Relaxed structures from a DFT study of Cr on Co's site at the basal ⟨a⟩ edge dislocation in Co (P63/mmc)

They can include metastable forms and reference structures, such as a clean host or a free molecule. Learned potentials proposed many of the starting structures, and made any amorphous part.

The defect in the perfect supercell (Co255Cr, net moment 417.1 μB), relaxed in RPBE with the first 22 atoms held:
256
Lattice="20.1267 0 0 10.0633 16.312 0 0 0 8.7151" pbc="T T T"
Co 8.805 6.117 0.726
Co 11.321 6.117 0.726
Co 18.869 10.195 0.726
Co 21.385 10.195 0.726
Co 10.063 0 1.453
Co 10.063 4.078 1.453
Co 20.127 12.234 1.453
Co 10.063 2.039 2.905
Co 10.063 6.117 2.905
Co 20.127 10.195 2.905
Co 20.126 14.273 2.905
Co 8.805 6.117 5.084
Co 11.321 6.117 5.084
Co 18.869 10.195 5.084
Co 21.385 10.195 5.084
Co 10.063 0 5.81
Co 10.063 4.078 5.81
Co 20.127 12.234 5.81
Co 10.063 2.039 7.263
Co 10.063 6.117 7.263
Co 20.127 10.195 7.263
Co 20.126 14.273 7.263
Co 1.268 2.04 0.724
Co 3.779 2.039 0.729
Co 6.293 2.04 0.726
Co 8.807 2.04 0.727
Co 11.321 2.04 0.726
Co 13.835 2.04 0.726
Co 16.349 2.039 0.729
Co 18.859 2.04 0.723
Co 3.774 6.116 0.727
Co 6.29 6.118 0.727
Co 13.837 6.118 0.727
Co 16.354 6.116 0.728
Co 18.869 6.115 0.727
Co 21.385 6.115 0.727
Co 6.29 10.196 0.727
Co 8.806 10.197 0.728
Co 11.321 10.197 0.728
Co 13.837 10.196 0.728
Co 16.354 10.194 0.727
Co 23.9 10.194 0.727
Co 11.331 14.273 0.723
Co 13.842 14.274 0.729
Co 16.356 14.272 0.727
Co 18.87 14.272 0.727
Co 21.385 14.272 0.726
Co 23.899 14.272 0.726
Co 26.412 14.273 0.729
Co 28.923 14.272 0.723
Co 2.53 0 1.45
Co 17.594 0 1.45
Cr -0.001 0.001 1.456
Co 5.04 0 1.452
Co 7.551 0 1.452
Co 12.574 0 1.452
Co 15.085 0 1.452
Co 2.515 4.075 1.453
Co 5.032 4.078 1.452
Co 7.547 4.078 1.452
Co 12.577 4.078 1.452
Co 15.092 4.078 1.451
Co 17.608 4.076 1.453
Co 20.125 4.075 1.453
Co 5.03 8.156 1.451
Co 7.546 8.156 1.452
Co 10.062 8.157 1.452
Co 12.577 8.156 1.452
Co 15.093 8.156 1.451
Co 17.61 8.155 1.452
Co 20.125 8.154 1.452
Co 22.641 8.155 1.452
Co 10.062 12.237 1.453
Co 12.579 12.236 1.453
Co 15.095 12.234 1.452
Co 17.611 12.233 1.452
Co 22.641 12.233 1.452
Co 25.156 12.233 1.452
Co 27.672 12.236 1.453
Co 2.514 2.035 2.905
Co 5.033 2.039 2.906
Co 7.548 2.039 2.906
Co 12.579 2.039 2.905
Co 15.094 2.039 2.906
Co 17.614 2.035 2.905
Co 20.127 2.04 2.919
Co 5.032 6.117 2.906
Co 7.548 6.118 2.906
Co 12.579 6.118 2.906
Co 15.095 6.117 2.906
Co 17.611 6.117 2.906
Co 20.127 6.115 2.906
Co 22.642 6.117 2.906
Co 7.548 10.195 2.906
Co 10.064 10.197 2.906
Co 12.579 10.195 2.906
Co 15.095 10.195 2.906
Co 17.611 10.194 2.906
Co 22.643 10.194 2.905
Co 25.159 10.195 2.906
Co 10.064 14.272 2.918
Co 12.577 14.278 2.905
Co 15.097 14.272 2.906
Co 17.612 14.273 2.905
Co 22.643 14.273 2.905
Co 25.158 14.273 2.905
Co 27.677 14.277 2.905
Co 1.262 -0.001 3.646
Co 3.776 0 3.63
Co 6.291 0 3.631
Co 8.805 0 3.632
Co 11.319 0 3.631
Co 13.833 0 3.631
Co 16.348 0 3.629
Co 18.862 -0.001 3.645
Co 3.772 4.076 3.631
Co 6.288 4.078 3.631
Co 8.804 4.078 3.631
Co 11.32 4.078 3.631
Co 13.836 4.078 3.63
Co 16.352 4.077 3.63
Co 18.866 4.075 3.631
Co 21.384 4.075 3.631
Co 6.288 8.156 3.63
Co 8.804 8.156 3.631
Co 11.319 8.156 3.631
Co 13.835 8.156 3.63
Co 16.351 8.156 3.63
Co 18.867 8.155 3.631
Co 21.383 8.155 3.631
Co 23.899 8.156 3.63
Co 8.803 12.236 3.632
Co 11.321 12.236 3.632
Co 13.836 12.235 3.63
Co 16.352 12.234 3.63
Co 18.868 12.233 3.631
Co 21.384 12.234 3.631
Co 23.899 12.234 3.63
Co 26.415 12.235 3.63
Co 1.26 2.038 5.089
Co 3.776 2.039 5.083
Co 6.291 2.039 5.085
Co 8.807 2.039 5.084
Co 11.321 2.039 5.084
Co 13.837 2.039 5.084
Co 16.352 2.039 5.083
Co 18.867 2.038 5.089
Co 3.774 6.117 5.084
Co 6.29 6.118 5.085
Co 13.837 6.118 5.084
Co 16.353 6.117 5.085
Co 18.869 6.115 5.085
Co 21.384 6.115 5.085
Co 6.29 10.195 5.085
Co 8.806 10.197 5.085
Co 11.321 10.197 5.085
Co 13.838 10.196 5.085
Co 16.354 10.195 5.085
Co 23.901 10.194 5.084
Co 11.324 14.274 5.089
Co 13.839 14.273 5.083
Co 16.355 14.273 5.084
Co 18.87 14.273 5.084
Co 21.385 14.273 5.084
Co 23.9 14.273 5.084
Co 26.415 14.273 5.083
Co 28.931 14.274 5.089
Co -0.001 0 5.814
Co 2.523 0 5.811
Co 5.034 0 5.809
Co 7.548 0 5.81
Co 12.577 0 5.809
Co 15.091 0 5.809
Co 17.601 -0.001 5.811
Co 2.515 4.077 5.81
Co 5.031 4.078 5.809
Co 7.547 4.078 5.81
Co 12.578 4.078 5.809
Co 15.093 4.078 5.809
Co 17.608 4.077 5.81
Co 20.125 4.075 5.81
Co 5.03 8.156 5.809
Co 7.546 8.157 5.809
Co 10.062 8.156 5.809
Co 12.577 8.157 5.809
Co 15.093 8.156 5.809
Co 17.61 8.155 5.809
Co 20.125 8.155 5.809
Co 22.641 8.154 5.809
Co 10.062 12.236 5.811
Co 12.579 12.234 5.81
Co 15.094 12.234 5.809
Co 17.61 12.233 5.809
Co 22.641 12.233 5.809
Co 25.157 12.234 5.809
Co 27.672 12.234 5.81
Co 2.519 2.038 7.263
Co 5.034 2.039 7.263
Co 7.549 2.039 7.263
Co 12.578 2.039 7.263
Co 15.094 2.039 7.263
Co 17.608 2.038 7.263
Co 20.127 2.035 7.269
Co 5.032 6.117 7.263
Co 7.548 6.118 7.263
Co 12.579 6.118 7.263
Co 15.095 6.117 7.263
Co 17.611 6.116 7.264
Co 20.127 6.117 7.264
Co 22.643 6.116 7.264
Co 7.548 10.196 7.264
Co 10.064 10.195 7.264
Co 12.579 10.196 7.264
Co 15.095 10.195 7.263
Co 17.611 10.194 7.263
Co 22.643 10.194 7.263
Co 25.159 10.195 7.263
Co 10.064 14.277 7.269
Co 12.583 14.274 7.263
Co 15.097 14.273 7.263
Co 17.612 14.273 7.263
Co 22.642 14.273 7.263
Co 25.158 14.273 7.263
Co 27.672 14.274 7.263
Co 1.268 0.001 7.981
Co 3.779 0 7.989
Co 6.292 0 7.988
Co 8.805 0 7.988
Co 11.319 0 7.988
Co 13.832 0 7.988
Co 16.345 0 7.989
Co 18.857 0 7.98
Co 3.773 4.077 7.989
Co 6.289 4.078 7.988
Co 8.804 4.078 7.988
Co 11.32 4.078 7.988
Co 13.835 4.078 7.988
Co 16.351 4.077 7.988
Co 18.868 4.076 7.988
Co 21.383 4.075 7.988
Co 6.288 8.156 7.988
Co 8.804 8.157 7.988
Co 11.319 8.156 7.988
Co 13.836 8.156 7.988
Co 16.351 8.156 7.988
Co 18.867 8.155 7.988
Co 21.383 8.155 7.988
Co 23.899 8.156 7.988
Co 8.804 12.236 7.988
Co 11.32 12.236 7.988
Co 13.836 12.234 7.988
Co 16.352 12.233 7.988
Co 18.868 12.233 7.988
Co 21.383 12.233 7.988
Co 23.898 12.233 7.988
Co 26.414 12.234 7.989
